Relaxed structures from a DFT study of these cases:
- O in place of one Rh atom 0.5 Å below the Si-terminated MnP-type RhSi(011) surface; axes b < a < c
- O in place of one Rh atom 0.8 Å below the Si-terminated MnP-type RhSi(011) surface; axes b < a < c
- O in place of one Rh atom 3.3 Å below the Si-terminated MnP-type RhSi(011) surface; axes b < a < c

They can include metastable forms, forms that only their symmetry keeps from distorting, and reference structures, such as a clean host or a free molecule. Many lattices were held, and may come from another functional. Learned potentials proposed many of the starting structures, and made any amorphous part.

A slab (1 O, 31 Rh and 32 Si atoms), relaxed in rev-vdW-DF2 with the first 20 atoms held:
64
Lattice="9.0261 0 0 -2.1576 8.7645 0 0 0 23.6" pbc="T T F"
Si 0.008 1.305 5.5
Si 6.682 4.062 5.5
Si 3.442 5.688 5.5
Si 1.09 8.444 5.5
Rh -0.078 3.615 6.226
Rh 4.418 3.594 6.226
Rh -1.174 7.976 6.226
Rh 3.356 7.998 6.226
Rh 2.271 1.739 6.491
Rh 6.801 1.761 6.491
Rh 1.209 6.143 6.491
Rh 5.705 6.121 6.491
Si 4.537 1.292 7.217
Si 2.185 4.05 7.217
Si -1.054 5.675 7.217
Si 5.619 8.432 7.217
Si 1.077 0.468 8.293
Si 7.751 3.225 8.293
Si 4.511 4.85 8.293
Si 2.159 7.607 8.293
Rh 5.498 2.74 9.06
Rh 1.025 2.764 9.063
Rh -0.1 7.127 9.054
Rh 4.468 7.146 9.056
Rh 3.349 0.877 9.281
Rh 7.899 0.928 9.28
Rh 2.305 5.31 9.261
Rh 6.782 5.267 9.277
Si 5.648 0.441 9.962
Si 3.258 3.195 10.006
Si 0.055 4.826 9.973
Si 6.697 7.588 10.036
Si -0.193 2.38 11.119
Si 5.58 4.03 11.105
Si 3.254 6.743 11.102
Si -0.005 8.397 11.115
Rh 2.049 1.947 11.833
Rh 6.551 1.925 11.812
Rh 0.972 6.273 11.788
Rh 5.505 6.32 11.866
Rh 4.437 0.027 11.952
Rh 3.345 4.465 12.049
Rh 7.845 4.45 11.967
Rh 8.953 0.09 12.091
Si 4.329 2.346 12.706
Si -1.221 6.75 12.768
Si 4.512 8.393 12.836
Si 1.081 3.994 12.91
Si 6.949 3.157 13.891
Si 1.278 7.386 13.945
Si 4.415 5.681 13.993
Si 0.971 1.496 14.097
Rh 3.319 1.019 14.328
Rh 6.761 5.438 14.489
Rh 7.632 0.994 14.667
Rh 2.24 5.199 14.703
Rh -1.003 7.922 14.793
Rh -0.016 3.494 14.932
Rh 3.438 7.899 14.877
Si 3.291 3.178 15.339
Si 5.733 7.46 15.286
Si 5.361 1.537 15.399
Si -0.003 5.819 15.406
O 4.678 2.841 16.298

A slab (1 O, 31 Rh and 32 Si atoms), relaxed in rev-vdW-DF2 with the first 20 atoms held:
64
Lattice="9.0261 0 0 -2.1576 8.7645 0 0 0 23.6" pbc="T T F"
Si 0.008 1.305 5.5
Si 6.682 4.062 5.5
Si 3.442 5.688 5.5
Si 1.09 8.444 5.5
Rh -0.078 3.615 6.226
Rh 4.418 3.594 6.226
Rh -1.174 7.976 6.226
Rh 3.356 7.998 6.226
Rh 2.271 1.739 6.491
Rh 6.801 1.761 6.491
Rh 1.209 6.143 6.491
Rh 5.705 6.121 6.491
Si 4.537 1.292 7.217
Si 2.185 4.05 7.217
Si -1.054 5.675 7.217
Si 5.619 8.432 7.217
Si 1.077 0.468 8.293
Si 7.751 3.225 8.293
Si 4.511 4.85 8.293
Si 2.159 7.607 8.293
Rh -0.092 7.112 9.049
Rh 4.455 7.15 9.041
Rh 5.51 2.73 9.085
Rh 1.016 2.766 9.07
Rh 3.348 0.879 9.271
Rh 7.895 0.927 9.306
Rh 2.301 5.304 9.28
Rh 6.782 5.251 9.285
Si 5.639 0.451 10.001
Si 3.271 3.195 9.996
Si 0.035 4.826 10.009
Si 6.697 7.554 9.991
Si -0.234 2.394 11.119
Si 5.602 3.996 11.128
Si 3.256 6.739 11.089
Si -0.008 8.389 11.084
Rh 2.054 1.931 11.807
Rh 0.97 6.295 11.819
Rh 5.518 6.301 11.841
Rh 4.428 0.024 11.984
Rh 8.929 0.09 11.982
Rh 6.534 1.942 11.992
Rh 7.854 4.444 12.038
Rh 3.364 4.452 12.053
Si 4.281 2.328 12.738
Si 1.099 4.007 12.776
Si -1.236 6.806 12.805
Si 4.515 8.325 12.774
Si 1.212 7.488 13.949
Si 0.94 1.41 13.954
Si 4.419 5.707 13.964
Si 6.871 3.186 14.173
Rh 3.306 1.062 14.432
Rh 7.725 0.904 14.462
Rh 6.786 5.516 14.509
Rh 2.18 5.31 14.561
Rh 0.079 3.538 14.821
Rh 3.442 7.867 14.829
Rh -1.025 7.962 14.906
Si 2.458 3.094 15.166
Si 5.385 1.397 15.289
Si 5.712 7.471 15.331
Si -0.005 5.862 15.381
O 5.8 2.986 15.555

A slab (1 O, 31 Rh and 32 Si atoms), relaxed in rev-vdW-DF2 with the first 20 atoms held:
64
Lattice="9.0261 0 0 -2.1576 8.7645 0 0 0 23.6" pbc="T T F"
Si 0.008 1.305 5.5
Si 6.682 4.062 5.5
Si 3.442 5.688 5.5
Si 1.09 8.444 5.5
Rh -0.078 3.615 6.226
Rh 4.418 3.594 6.226
Rh -1.174 7.976 6.226
Rh 3.356 7.998 6.226
Rh 2.271 1.739 6.491
Rh 6.801 1.761 6.491
Rh 1.209 6.143 6.491
Rh 5.705 6.121 6.491
Si 4.537 1.292 7.217
Si 2.185 4.05 7.217
Si -1.054 5.675 7.217
Si 5.619 8.432 7.217
Si 1.077 0.468 8.293
Si 7.751 3.225 8.293
Si 4.511 4.85 8.293
Si 2.159 7.607 8.293
Rh -0.096 7.12 9.035
Rh 5.5 2.734 9.064
Rh 1.02 2.767 9.061
Rh 4.452 7.15 9.051
Rh 3.35 0.879 9.28
Rh 7.904 0.919 9.291
Rh 2.307 5.296 9.287
Rh 6.78 5.258 9.271
Si 5.636 0.442 9.994
Si 3.268 3.194 10.016
Si 0.036 4.824 9.984
Si 6.704 7.568 10.001
Si -0.185 2.378 11.118
Si 5.598 3.997 11.113
Si 3.249 6.744 11.105
Si -0.007 8.398 11.083
Rh 2.083 1.945 11.824
Rh 6.567 1.9 11.84
Rh 0.967 6.295 11.787
Rh 5.529 6.306 11.807
Rh 4.427 0.032 12.022
Rh 8.963 0.078 12.041
Rh 7.852 4.431 12.018
Rh 3.343 4.491 12.097
Si 4.344 2.351 12.776
Si 1.091 4.037 12.805
Si -1.252 6.725 12.793
Si 4.525 8.338 12.794
Si 4.417 5.775 13.947
Si 1.152 7.542 13.876
Si 0.94 1.405 13.981
Si 6.818 3.117 13.958
Rh 7.676 0.907 14.543
Rh 3.316 1.064 14.542
Rh 6.758 5.407 14.591
Rh 0.025 3.555 14.827
Rh 4.509 3.571 14.794
Rh -1.081 7.919 14.797
Rh 3.467 7.832 14.889
O 1.621 6.448 15.181
Si 2.265 3.135 15.252
Si 5.512 1.444 15.351
Si 0.031 5.815 15.386
Si 5.71 7.394 15.377

A slab (1 O, 31 Rh and 32 Si atoms), relaxed in rev-vdW-DF2 with the first 20 atoms held:
64
Lattice="9.0261 0 0 -2.1576 8.7645 0 0 0 23.6" pbc="T T F"
Si 0.008 1.305 5.5
Si 6.682 4.062 5.5
Si 3.442 5.688 5.5
Si 1.09 8.444 5.5
Rh -0.078 3.615 6.226
Rh 4.418 3.594 6.226
Rh -1.174 7.976 6.226
Rh 3.356 7.998 6.226
Rh 2.271 1.739 6.491
Rh 6.801 1.761 6.491
Rh 1.209 6.143 6.491
Rh 5.705 6.121 6.491
Si 4.537 1.292 7.217
Si 2.185 4.05 7.217
Si -1.054 5.675 7.217
Si 5.619 8.432 7.217
Si 1.077 0.468 8.293
Si 7.751 3.225 8.293
Si 4.511 4.85 8.293
Si 2.159 7.607 8.293
Rh -0.101 7.123 9.043
Rh 5.496 2.744 9.059
Rh 1.026 2.762 9.067
Rh 4.467 7.149 9.054
Rh 3.35 0.876 9.271
Rh 7.902 0.927 9.271
Rh 2.309 5.304 9.273
Rh 6.785 5.263 9.297
Si 5.657 0.452 9.962
Si 3.262 3.19 10.005
Si 0.041 4.817 9.978
Si 6.695 7.588 10.045
Si -0.181 2.353 11.125
Si 5.592 4.027 11.111
Si 3.261 6.77 11.101
Si -0.023 8.399 11.099
Rh 6.558 1.912 11.809
Rh 0.985 6.295 11.765
Rh 4.409 0.077 11.93
Rh 2.094 1.937 11.851
Rh 5.504 6.328 11.878
Rh 7.842 4.43 12.001
Rh 8.978 0.072 12.112
Rh 3.348 4.504 12.059
Si 1.119 4.041 12.736
Si 4.333 2.373 12.763
Si -1.235 6.704 12.785
Si 4.491 8.397 12.84
Si 1.376 7.462 13.839
Si 6.659 3.116 13.957
Si 4.28 5.817 14.019
Si 1 1.422 14.087
Rh 3.316 0.963 14.408
Rh 7.695 0.952 14.603
Rh -0.075 3.496 14.599
Rh 6.706 5.433 14.564
Rh 4.354 3.582 14.782
Rh -0.871 7.791 14.809
Rh 3.449 7.898 14.912
Si 5.783 7.466 15.277
Si 5.421 1.493 15.407
Si 2.089 4.068 15.409
Si -0.009 5.676 15.464
O 1.465 5.416 16.306

A slab (1 O, 31 Rh and 32 Si atoms), relaxed in rev-vdW-DF2 with the first 20 atoms held:
64
Lattice="9.0261 0 0 -2.1576 8.7645 0 0 0 23.6" pbc="T T F"
Si 0.008 1.305 5.5
Si 6.682 4.062 5.5
Si 3.442 5.688 5.5
Si 1.09 8.444 5.5
Rh -0.078 3.615 6.226
Rh 4.418 3.594 6.226
Rh -1.174 7.976 6.226
Rh 3.356 7.998 6.226
Rh 2.271 1.739 6.491
Rh 6.801 1.761 6.491
Rh 1.209 6.143 6.491
Rh 5.705 6.121 6.491
Si 4.537 1.292 7.217
Si 2.185 4.05 7.217
Si -1.054 5.675 7.217
Si 5.619 8.432 7.217
Si 1.077 0.468 8.293
Si 7.751 3.225 8.293
Si 4.511 4.85 8.293
Si 2.159 7.607 8.293
Rh 1.015 2.762 9.049
Rh 4.451 7.132 9.045
Rh 5.497 2.734 9.067
Rh -0.085 7.112 9.06
Rh 3.333 0.894 9.244
Rh 7.88 0.921 9.293
Rh 2.279 5.291 9.252
Rh 6.773 5.264 9.269
Si 3.271 3.186 10.005
Si 0.022 4.815 9.983
Si 6.713 7.58 9.993
Si 5.591 0.489 10.101
Si -0.19 2.401 11.09
Si 5.59 4.034 11.102
Si 3.193 6.604 11.054
Si 0.09 8.41 11.113
O 3.116 8.276 11.585
Rh 2.104 1.927 11.79
Rh 6.598 2.013 11.838
Rh 0.913 6.262 11.78
Rh 5.494 6.336 11.777
Rh 8.937 0.112 11.995
Rh 7.847 4.47 12.019
Rh 3.362 4.445 12.056
Si 4.363 2.285 12.736
Si -1.27 6.779 12.738
Si 4.486 8.482 12.734
Si 1.079 4.001 12.775
Si 1.211 7.579 13.831
Si 0.924 1.48 13.929
Si 4.359 5.876 13.916
Si 6.788 3.203 13.951
Rh 7.681 1.002 14.523
Rh 3.281 1.09 14.495
Rh 2.094 5.389 14.505
Rh 6.702 5.509 14.531
Rh 4.508 3.611 14.749
Rh -1.079 7.998 14.749
Rh -0.021 3.578 14.811
Rh 3.408 7.949 14.778
Si 5.489 1.509 15.275
Si 2.262 3.133 15.276
Si -0.079 5.921 15.281
Si 5.695 7.525 15.286

A slab (1 O, 31 Rh and 32 Si atoms), relaxed in rev-vdW-DF2 with the first 20 atoms held:
64
Lattice="9.0261 0 0 -2.1576 8.7645 0 0 0 23.6" pbc="T T F"
Si 0.008 1.305 5.5
Si 6.682 4.062 5.5
Si 3.442 5.688 5.5
Si 1.09 8.444 5.5
Rh -0.078 3.615 6.226
Rh 4.418 3.594 6.226
Rh -1.174 7.976 6.226
Rh 3.356 7.998 6.226
Rh 2.271 1.739 6.491
Rh 6.801 1.761 6.491
Rh 1.209 6.143 6.491
Rh 5.705 6.121 6.491
Si 4.537 1.292 7.217
Si 2.185 4.05 7.217
Si -1.054 5.675 7.217
Si 5.619 8.432 7.217
Si 1.077 0.468 8.293
Si 7.751 3.225 8.293
Si 4.511 4.85 8.293
Si 2.159 7.607 8.293
Rh 5.51 2.727 9.095
Rh 1.02 2.759 9.063
Rh -0.078 7.116 9.058
Rh 4.436 7.155 9.081
Rh 2.278 5.291 9.236
Rh 3.345 0.897 9.264
Rh 7.89 0.928 9.308
Rh 6.774 5.271 9.287
Si 5.603 0.435 9.988
Si 3.279 3.195 10.028
Si 0.032 4.822 9.99
Si 6.74 7.591 10.02
Si -0.158 2.382 11.121
Si 5.601 4.014 11.124
Si 3.258 6.562 11.051
Si 0.142 8.414 11.115
O 5.522 0.121 11.725
Rh 2.145 1.923 11.831
Rh 1.021 6.311 11.79
Rh 5.511 6.318 11.848
Rh 6.582 2.018 11.929
Rh 8.983 0.096 12.037
Rh 7.902 4.448 12.033
Rh 3.367 4.445 12.088
Si 1.111 4.002 12.839
Si -1.196 6.758 12.766
Si 4.603 8.315 12.843
Si 4.363 2.435 12.903
Si 1.315 7.537 13.861
Si 1.005 1.448 13.969
Si 6.854 3.155 14.048
Si 4.44 5.781 14.015
Rh 7.759 0.941 14.57
Rh 3.372 1.054 14.558
Rh 2.179 5.325 14.606
Rh 6.794 5.463 14.581
Rh 3.483 7.886 14.842
Rh -0.987 7.957 14.78
Rh 0.053 3.53 14.883
Rh 4.596 3.566 14.961
Si 0.004 5.883 15.323
Si 5.575 1.435 15.358
Si 2.328 3.074 15.362
Si 5.79 7.47 15.358
